Relaxed surfaces of TiCuSn (P63mc)

Miller indices refer to the conventional cell with roughly a = 4.4 Å, c = 6.0 Å. A slab's termination, or an adsorbate's site, needn't be the most stable one. Unless it was free, the lattice is the bulk crystal's, which may come from another functional.

A (10-10) slab with H added as an adsorbate (16 Cu, 1 H, 16 Sn and 16 Ti atoms), relaxed in RPBE with the first 24 atoms held:
49
Lattice="6.1316 0 0 0 8.9173 0 0 0 28.8598" pbc="T T F"
Cu 4.682 1.361 5.901
Cu 4.68 7.521 5.901
Sn 1.569 2.146 5.987
Sn 1.571 6.736 5.987
Ti 0.194 4.442 7.346
Ti 2.939 4.44 7.348
Ti 0.146 8.898 7.412
Ti 3.027 8.9 7.404
Sn 4.622 2.237 8.527
Sn 4.621 6.644 8.527
Cu 1.765 2.207 8.642
Cu 1.766 6.674 8.642
Cu 4.873 4.441 9.906
Cu 4.845 8.899 9.904
Sn 1.545 4.441 9.956
Sn 1.546 8.9 9.984
Ti 0.02 2.212 11.211
Ti 3.142 2.213 11.206
Ti 0.022 6.669 11.209
Ti 3.141 6.669 11.205
Cu 1.845 4.44 12.521
Sn 4.614 4.439 12.503
Cu 1.855 8.9 12.536
Sn 4.617 8.901 12.505
Sn 1.561 2.213 13.796
Cu 4.836 2.21 13.802
Sn 1.562 6.668 13.793
Cu 4.838 6.671 13.789
Ti 0.053 4.443 15.071
Ti 3.116 4.443 15.072
Ti 0.061 8.899 15.088
Ti 3.098 8.896 15.095
Cu 1.436 2.195 16.392
Sn 4.652 2.202 16.39
Cu 1.42 6.715 16.391
Sn 4.65 6.668 16.374
Sn 1.624 4.458 17.634
Cu 4.485 4.427 17.683
Cu 4.467 8.896 17.693
Sn 1.601 8.914 17.761
Ti 0.03 2.234 18.991
Ti 3.133 2.239 19.018
Ti 3.164 6.645 19
Ti 6.12 6.629 18.974
H 1.558 2.612 20.214
Cu 1.397 4.41 20.233
Sn 4.643 4.463 20.326
Cu 1.509 8.318 20.344
Sn 4.659 8.858 20.316

A (10-10) slab with H added as an adsorbate (16 Cu, 1 H, 16 Sn and 16 Ti atoms), relaxed in RPBE with the first 24 atoms held:
49
Lattice="6.1316 0 0 0 8.9173 0 0 0 28.8598" pbc="T T F"
Cu 4.682 1.361 5.901
Cu 4.68 7.521 5.901
Sn 1.569 2.146 5.987
Sn 1.571 6.736 5.987
Ti 0.194 4.442 7.346
Ti 2.939 4.44 7.348
Ti 0.146 8.898 7.412
Ti 3.027 8.9 7.404
Sn 4.622 2.237 8.527
Sn 4.621 6.644 8.527
Cu 1.765 2.207 8.642
Cu 1.766 6.674 8.642
Cu 4.873 4.441 9.906
Cu 4.845 8.899 9.904
Sn 1.545 4.441 9.956
Sn 1.546 8.9 9.984
Ti 0.02 2.212 11.211
Ti 3.142 2.213 11.206
Ti 0.022 6.669 11.209
Ti 3.141 6.669 11.205
Cu 1.845 4.44 12.521
Sn 4.614 4.439 12.503
Cu 1.855 8.9 12.536
Sn 4.617 8.901 12.505
Sn 1.545 2.214 13.802
Cu 4.893 2.212 13.804
Sn 1.549 6.668 13.793
Cu 4.898 6.669 13.767
Ti 0.063 4.443 15.084
Ti 3.099 4.441 15.083
Ti 0.064 8.897 15.085
Ti 3.1 8.899 15.084
Sn 4.617 6.67 16.327
Cu 1.797 2.211 16.399
Sn 4.602 2.211 16.384
Cu 1.793 6.67 16.391
Sn 1.552 4.433 17.748
Cu 4.836 4.432 17.662
Sn 1.552 8.907 17.749
Cu 4.836 8.907 17.663
Ti 3.211 6.669 18.886
Ti 6.089 6.669 18.898
Ti 0.029 2.212 19.004
Ti 3.102 2.211 19.019
H 1.565 2.209 20.12
Sn 4.624 4.491 20.298
Sn 4.624 8.844 20.299
Cu 1.622 5.29 20.406
Cu 1.62 8.046 20.405

A (10-10) slab (16 Cu, 16 Sn and 16 Ti atoms), relaxed in RPBE with the first 24 atoms held:
48
Lattice="6.1316 0 0 0 8.9173 0 0 0 28.8598" pbc="T T F"
Cu 4.682 1.361 5.901
Cu 4.68 7.521 5.901
Sn 1.569 2.146 5.987
Sn 1.571 6.736 5.987
Ti 0.194 4.442 7.346
Ti 2.939 4.44 7.348
Ti 0.146 8.898 7.412
Ti 3.027 8.9 7.404
Sn 4.622 2.237 8.527
Sn 4.621 6.644 8.527
Cu 1.765 2.207 8.642
Cu 1.766 6.674 8.642
Cu 4.873 4.441 9.906
Cu 4.845 8.899 9.904
Sn 1.545 4.441 9.956
Sn 1.546 8.9 9.984
Ti 0.02 2.212 11.211
Ti 3.142 2.213 11.206
Ti 0.022 6.669 11.209
Ti 3.141 6.669 11.205
Cu 1.845 4.44 12.521
Sn 4.614 4.439 12.503
Cu 1.855 8.9 12.536
Sn 4.617 8.901 12.505
Sn 1.547 2.213 13.798
Cu 4.904 2.212 13.781
Sn 1.551 6.668 13.796
Cu 4.915 6.669 13.765
Ti 0.076 4.439 15.095
Ti 3.084 4.44 15.091
Ti 0.075 8.901 15.097
Ti 3.087 8.9 15.093
Sn 4.611 2.211 16.345
Sn 4.613 6.67 16.317
Cu 1.802 2.211 16.395
Cu 1.773 6.67 16.399
Cu 4.824 4.446 17.658
Cu 4.824 8.894 17.659
Sn 1.556 0.008 17.776
Sn 1.556 4.414 17.775
Ti 3.211 6.67 18.888
Ti 6.094 6.67 18.898
Ti 3.258 2.211 18.954
Ti 6.004 2.212 18.952
Sn 4.636 4.508 20.314
Sn 4.636 8.832 20.314
Cu 1.616 5.289 20.399
Cu 1.616 8.048 20.401
